Relaxed structures: Cmcm MgTi2O5(110) on Pmc21 InGaN2(010) [wurtzite (10-10)]

1 cell of MgTi2O5(110) on 3 of InGaN2(010), with [1-10] along [001]; the film is strained by +4.8% and +0.5% in the plane and −2.6% along its normal. The learned potential PET-MAD placed the film on the substrate, for up to three pairs of terminations. DFT then relaxed up to 6 Å on each side of the interface, with the rest of the substrate held and the rest of the film rigid, and the same atoms of each slab alone.

The interface (24 Ga, 24 In, 12 Mg, 48 N, 60 O and 24 Ti atoms), relaxed in r2SCAN+rVV10:
192
Lattice="0 5.4497 0 -10.0234 0 0 0 0 56" pbc="T T F"
N -10.022 3.218 7.131
N -6.681 3.218 7.131
N -3.34 3.218 7.131
In -6.683 5.247 7.357
In -3.342 5.247 7.357
In -0.001 5.247 7.357
Ga -8.351 2.714 7.969
Ga -5.01 2.714 7.969
Ga -1.669 2.714 7.969
N -8.354 0.776 8.171
N -5.013 0.776 8.171
N -1.672 0.776 8.171
N -8.353 3.503 9.822
N -5.012 3.503 9.822
N -1.671 3.503 9.822
Ga -8.353 5.433 9.994
Ga -5.011 5.433 9.994
Ga -1.67 5.433 9.994
N -6.682 0.567 10.847
N -3.341 0.567 10.847
N 0 0.567 10.847
In -6.682 2.741 10.892
In -3.341 2.741 10.892
In 0 2.741 10.892
In -6.682 5.449 12.928
In -3.341 5.449 12.928
In 0 5.449 12.928
N -6.682 3.278 12.994
N -3.341 3.278 12.994
N 0 3.278 12.994
Ga -8.353 2.717 13.903
Ga -5.012 2.717 13.903
Ga -1.671 2.717 13.903
N -8.353 0.774 14.002
N -5.012 0.774 14.002
N -1.671 0.774 14.002
N -8.353 3.499 15.68
N -5.012 3.499 15.68
N -1.671 3.499 15.68
Ga -8.353 5.442 15.778
Ga -5.012 5.442 15.778
Ga -1.671 5.442 15.778
N -6.682 0.553 16.687
N -3.341 0.553 16.687
N 0 0.553 16.687
In -6.682 2.724 16.753
In -3.341 2.724 16.753
In 0 2.724 16.753
N -6.682 3.278 18.843
N -3.341 3.278 18.843
N 0 3.278 18.843
In -6.682 5.449 18.777
In -3.341 5.449 18.777
In 0 5.449 18.777
Ga -8.353 2.717 19.752
Ga -5.012 2.717 19.752
Ga -1.671 2.717 19.752
N -8.353 0.774 19.85
N -5.012 0.774 19.85
N -1.671 0.774 19.85
N -8.353 3.499 21.528
N -5.012 3.499 21.528
N -1.671 3.499 21.528
Ga -8.353 5.442 21.627
Ga -5.012 5.442 21.627
Ga -1.671 5.442 21.627
N -6.682 0.553 22.536
N -3.341 0.553 22.536
N 0 0.553 22.536
In -6.682 2.724 22.602
In -3.341 2.724 22.602
In 0 2.724 22.602
In -6.657 0.002 24.632
In -3.366 0.002 24.632
In 0 0.018 24.628
N -6.639 3.282 24.686
N -3.384 3.283 24.685
N 0.001 3.296 24.668
Ga -8.327 2.737 25.537
Ga -1.695 2.737 25.536
N -8.326 0.802 25.659
N -1.697 0.803 25.659
Ga -5.011 2.709 25.651
N -5.011 0.761 25.785
N -8.319 3.545 27.278
N -1.702 3.545 27.277
Ga -8.398 0.013 27.444
Ga -1.624 0.013 27.444
N -5.01 3.469 27.475
Ga -5.011 5.423 27.568
In 0.001 2.676 28.223
N 0.001 0.536 28.27
N -6.709 0.526 28.469
N -3.313 0.526 28.471
In -6.765 2.757 28.475
In -3.255 2.756 28.475
O -1.566 2.214 29.848
O -8.449 2.206 29.852
Ti -6.803 0.25 30.398
Ti -3.225 0.246 30.399
Mg 0 0.817 30.387
O -6.394 3.856 30.529
O -3.63 3.853 30.529
O -5.014 0.847 30.6
O -8.558 5.009 30.917
O -1.468 5.01 30.916
Ti -8.253 3.243 31.397
Ti -1.769 3.244 31.395
Mg -5.011 2.65 31.531
O -10.022 2.524 31.818
O -6.992 1.67 31.944
O -3.03 1.666 31.939
O -8.064 3.522 33.286
O -1.957 3.516 33.284
O -5.008 2.608 33.549
Mg -0.002 2.394 33.815
Ti -6.861 1.818 33.857
Ti -3.162 1.808 33.854
O -8.639 1.017 34.217
O -1.383 1.01 34.209
O -6.381 0.135 34.415
O -3.645 0.124 34.407
Ti -1.854 4.779 34.749
Ti -8.169 4.785 34.75
Mg -5.024 4.169 34.946
O -0.001 3.982 35.036
O -6.889 3.073 35.38
O -3.107 3.055 35.387
O -8.134 4.931 36.644
O -1.892 4.944 36.638
O -4.999 4.012 36.991
Mg -10.003 3.829 37.081
Ti -6.819 3.212 37.283
Ti -3.157 3.205 37.282
O -8.638 2.398 37.532
O -1.367 2.43 37.575
O -3.635 1.522 37.849
O -6.388 1.559 37.89
Ti -8.206 0.742 38.137
Ti -1.843 0.744 38.141
Mg -5.024 0.123 38.34
O -0.001 5.386 38.43
O -6.889 4.477 38.774
O -3.107 4.458 38.781
O -8.134 0.886 40.038
O -1.892 0.898 40.032
O -4.999 5.416 40.385
Mg -10.003 5.233 40.475
Ti -6.819 4.616 40.677
Ti -3.157 4.609 40.676
O -8.638 3.802 40.926
O -1.367 3.834 40.969
O -3.635 2.926 41.243
O -6.388 2.962 41.284
Ti -8.206 2.146 41.531
Ti -1.843 2.147 41.534
Mg -5.024 1.527 41.733
O -0.001 1.34 41.824
O -6.889 0.431 42.168
O -3.107 0.413 42.175
O -8.134 2.289 43.431
O -1.892 2.302 43.426
O -4.999 1.37 43.779
Mg -10.003 1.187 43.869
Ti -6.819 0.57 44.071
Ti -3.157 0.563 44.069
O -8.63 5.203 44.255
O -1.363 5.212 44.271
O -6.376 4.348 44.656
O -3.62 4.35 44.655
Ti -8.18 3.542 44.848
Ti -1.813 3.538 44.857
O -10.02 2.721 45.176
Mg -4.997 2.898 45.171
O -6.912 1.846 45.587
O -3.078 1.851 45.591
O -8.273 3.812 46.738
O -1.732 3.813 46.747
Mg -10.012 2.546 47.237
O -4.999 2.802 47.202
Ti -6.865 2.04 47.582
Ti -3.133 2.045 47.583
O -8.612 1.213 47.736
O -1.389 1.22 47.756
O -3.616 0.415 48.235
Ti -8.203 4.853 48.21
Ti -1.806 4.856 48.218
O -6.389 0.417 48.253
Mg -5.005 4.396 48.444
O -10.011 4.386 48.703
O -6.983 3.458 48.868
O -3.021 3.463 48.877

The strained slab of Cmcm MgTi2O5(110) alone (12 Mg, 60 O and 24 Ti atoms), relaxed in r2SCAN+rVV10:
96
Lattice="0 5.4497 0 -10.0234 0 0 0 0 32" pbc="T T F"
O -8.034 1.887 6.535
O -1.982 1.884 6.535
O -5.011 0.945 6.7
Mg -10.02 0.94 6.957
O -8.626 4.926 7.135
O -1.39 4.927 7.141
Ti -6.813 0.474 7.192
Ti -3.203 0.475 7.189
O -6.409 4.126 7.682
O -3.61 4.121 7.67
Ti -8.161 3.295 7.807
Ti -1.861 3.296 7.808
O -10.019 2.541 8.195
Mg -5.01 2.789 8.191
O -6.741 1.529 8.658
O -3.279 1.523 8.656
O -8.119 3.495 9.809
O -1.904 3.491 9.803
Mg -0.003 2.427 10.226
O -5.006 2.608 10.24
Ti -6.847 1.796 10.559
Ti -3.184 1.787 10.559
O -8.645 0.976 10.714
O -1.381 0.969 10.709
O -6.39 0.141 11.136
O -3.638 0.128 11.128
Ti -8.197 4.746 11.304
Ti -1.827 4.743 11.303
Mg -5.024 4.166 11.54
O -0.001 3.979 11.631
O -6.889 3.07 11.975
O -3.107 3.052 11.982
O -8.134 4.929 13.238
O -1.892 4.941 13.232
O -4.999 4.009 13.586
Mg -10.003 3.826 13.675
Ti -6.819 3.209 13.878
Ti -3.157 3.202 13.876
O -8.638 2.395 14.127
O -1.367 2.427 14.17
O -3.635 1.519 14.444
O -6.388 1.556 14.485
Ti -8.206 0.74 14.731
Ti -1.844 0.741 14.735
Mg -5.024 0.12 14.934
O -0.001 5.383 15.025
O -6.889 4.474 15.369
O -3.107 4.456 15.376
O -8.134 0.883 16.632
O -1.892 0.896 16.627
O -4.999 5.413 16.98
Mg -10.003 5.23 17.07
Ti -6.819 4.613 17.272
Ti -3.157 4.606 17.27
O -8.638 3.799 17.521
O -1.367 3.831 17.564
O -3.635 2.923 17.838
O -6.388 2.96 17.879
Ti -8.206 2.143 18.125
Ti -1.844 2.145 18.129
Mg -5.024 1.524 18.328
O -0.001 1.337 18.419
O -6.889 0.428 18.763
O -3.107 0.41 18.77
O -8.134 2.287 20.026
O -1.892 2.3 20.02
O -4.999 1.367 20.374
Mg -10.003 1.184 20.463
Ti -6.819 0.568 20.666
Ti -3.157 0.56 20.664
O -8.63 5.2 20.85
O -1.363 5.21 20.866
O -6.376 4.345 21.251
O -3.62 4.348 21.25
Ti -8.18 3.539 21.443
Ti -1.814 3.535 21.452
O -10.021 2.719 21.77
Mg -4.997 2.896 21.766
O -6.912 1.843 22.182
O -3.078 1.849 22.186
O -8.273 3.809 23.332
O -1.732 3.81 23.342
Mg -10.013 2.543 23.831
O -4.999 2.799 23.796
Ti -6.865 2.037 24.177
Ti -3.133 2.042 24.178
O -8.612 1.21 24.33
O -1.389 1.217 24.351
O -6.389 0.414 24.848
O -3.616 0.412 24.83
Ti -8.203 4.851 24.805
Ti -1.806 4.853 24.812
Mg -5.005 4.393 25.039
O -10.011 4.383 25.297
O -6.983 3.455 25.463
O -3.021 3.461 25.472

The interface (24 Ga, 24 In, 12 Mg, 48 N, 60 O and 24 Ti atoms), relaxed in r2SCAN+rVV10:
192
Lattice="0 5.4497 0 -10.0234 0 0 0 0 56" pbc="T T F"
N -8.353 3.511 6.951
N -5.012 3.511 6.951
N -1.671 3.511 6.951
Ga -8.356 5.277 7.317
Ga -5.015 5.277 7.317
Ga -1.673 5.277 7.317
N -6.685 0.595 7.9
N -3.344 0.595 7.9
N -0.003 0.595 7.9
In -6.681 2.744 7.898
In -3.34 2.744 7.898
In 0.001 2.744 7.898
N -6.684 3.261 10.062
N -3.343 3.261 10.062
N -0.002 3.261 10.062
In -6.685 5.421 10.052
In -3.344 5.421 10.052
In -0.003 5.421 10.052
Ga -8.354 2.728 10.964
Ga -5.013 2.728 10.964
Ga -1.671 2.728 10.964
N -8.355 0.78 11.074
N -5.014 0.78 11.074
N -1.673 0.78 11.074
N -8.353 3.499 12.753
N -5.012 3.499 12.753
N -1.671 3.499 12.753
Ga -8.353 5.442 12.852
Ga -5.012 5.442 12.852
Ga -1.671 5.442 12.852
N -6.682 0.553 13.761
N -3.341 0.553 13.761
N 0 0.553 13.761
In -6.682 2.724 13.826
In -3.341 2.724 13.826
In 0 2.724 13.826
N -6.682 3.278 15.916
N -3.341 3.278 15.916
N 0 3.278 15.916
In -6.682 5.449 15.85
In -3.341 5.449 15.85
In 0 5.449 15.85
Ga -8.353 2.717 16.825
Ga -5.012 2.717 16.825
Ga -1.671 2.717 16.825
N -8.353 0.774 16.924
N -5.012 0.774 16.924
N -1.671 0.774 16.924
N -8.353 3.499 18.601
N -5.012 3.499 18.601
N -1.671 3.499 18.601
Ga -8.353 5.442 18.7
Ga -5.012 5.442 18.7
Ga -1.671 5.442 18.7
N -6.682 0.553 19.609
N -3.341 0.553 19.609
N 0 0.553 19.609
In -6.682 2.724 19.675
In -3.341 2.724 19.675
In 0 2.724 19.675
In -6.682 5.449 21.699
In -3.341 5.449 21.699
In 0 5.449 21.699
N -6.682 3.278 21.764
N -3.341 3.278 21.764
N 0 3.278 21.764
Ga -8.353 2.717 22.673
Ga -5.012 2.717 22.673
Ga -1.671 2.717 22.673
N -8.353 0.774 22.772
N -5.012 0.774 22.772
N -1.671 0.774 22.772
N -8.353 3.503 24.412
N -4.96 3.51 24.449
N -1.722 3.51 24.449
Ga -8.353 5.435 24.549
Ga -4.984 0.006 24.567
Ga -1.699 0.006 24.567
N -6.67 0.534 25.439
N -0.013 0.534 25.439
In -6.662 2.69 25.396
In -0.02 2.69 25.396
N -3.341 0.574 25.554
In -3.341 2.76 25.633
N -9.988 3.271 27.449
N -6.718 3.271 27.448
In -6.641 5.428 27.552
In -0.042 5.428 27.551
In -3.342 0.101 27.743
N -3.342 3.371 27.782
Ga -8.353 2.527 28.102
N -8.353 0.716 28.508
Ga -5.131 2.811 28.538
Ga -1.552 2.812 28.538
N -5.073 0.898 28.695
N -1.61 0.898 28.693
O -5.954 3.872 29.924
O -0.73 3.876 29.923
O -3.342 5.053 30.533
Mg -8.354 5.445 30.491
Ti -5.079 0.374 30.679
Ti -1.603 0.37 30.676
O -9.821 1.156 30.988
O -6.888 1.156 30.99
O -4.652 2.013 31.363
O -2.031 2.015 31.359
Ti -6.451 2.869 31.515
Ti -0.242 2.865 31.516
O -8.35 3.695 31.542
Mg -3.343 3.473 31.825
O -5.285 4.553 32.21
O -1.399 4.556 32.208
O -6.546 2.731 33.418
O -0.138 2.732 33.413
O -3.339 3.691 33.821
Mg -8.357 3.816 33.817
Ti -5.196 4.457 34.088
Ti -1.497 4.467 34.088
O -9.714 5.247 34.358
O -6.998 5.242 34.364
O -4.734 0.685 34.623
O -1.957 0.698 34.616
Ti -6.54 1.469 34.917
Ti -0.147 1.473 34.916
Mg -3.357 2.077 35.119
O -8.357 2.264 35.21
O -5.221 3.173 35.553
O -1.44 3.191 35.561
O -6.466 1.314 36.817
O -0.225 1.301 36.811
O -3.331 2.234 37.164
Mg -8.335 2.417 37.254
Ti -5.152 3.034 37.456
Ti -1.489 3.041 37.455
O -9.723 3.816 37.748
O -6.97 3.848 37.705
O -1.967 4.724 38.022
O -4.72 4.687 38.063
Ti -6.538 0.054 38.31
Ti -0.176 0.052 38.314
Mg -3.357 0.673 38.513
O -8.357 0.86 38.604
O -5.221 1.769 38.947
O -1.44 1.787 38.955
O -0.225 5.347 40.205
O -6.466 5.36 40.211
O -3.331 0.83 40.558
Mg -8.335 1.013 40.648
Ti -1.489 1.637 40.849
Ti -5.152 1.63 40.85
O -9.723 2.412 41.142
O -6.97 2.444 41.099
O -1.967 3.32 41.416
O -4.72 3.283 41.457
Ti -6.538 4.099 41.704
Ti -0.176 4.098 41.708
Mg -3.357 4.719 41.907
O -8.357 4.906 41.997
O -5.221 0.365 42.341
O -1.44 0.384 42.349
O -0.225 3.944 43.599
O -6.466 3.956 43.605
O -3.331 4.876 43.952
Mg -8.335 5.059 44.042
Ti -5.152 0.226 44.245
Ti -1.489 0.233 44.243
O -9.719 1.034 44.444
O -6.963 1.043 44.428
O -4.708 1.898 44.829
O -1.953 1.895 44.829
Ti -6.512 2.704 45.021
Ti -0.146 2.708 45.031
Mg -3.329 3.347 45.345
O -8.353 3.524 45.349
O -5.244 4.4 45.761
O -1.411 4.394 45.764
O -6.606 2.434 46.911
O -0.064 2.433 46.92
O -3.332 3.444 47.375
Mg -8.345 3.7 47.41
Ti -5.197 4.206 47.756
Ti -1.465 4.201 47.756
O -9.745 5.026 47.929
O -6.944 5.033 47.909
O -4.721 0.379 48.426
O -1.948 0.381 48.408
Ti -6.535 1.393 48.383
Ti -0.138 1.39 48.391
Mg -3.337 1.85 48.618
O -8.343 1.86 48.876
O -5.315 2.787 49.041
O -1.353 2.782 49.05
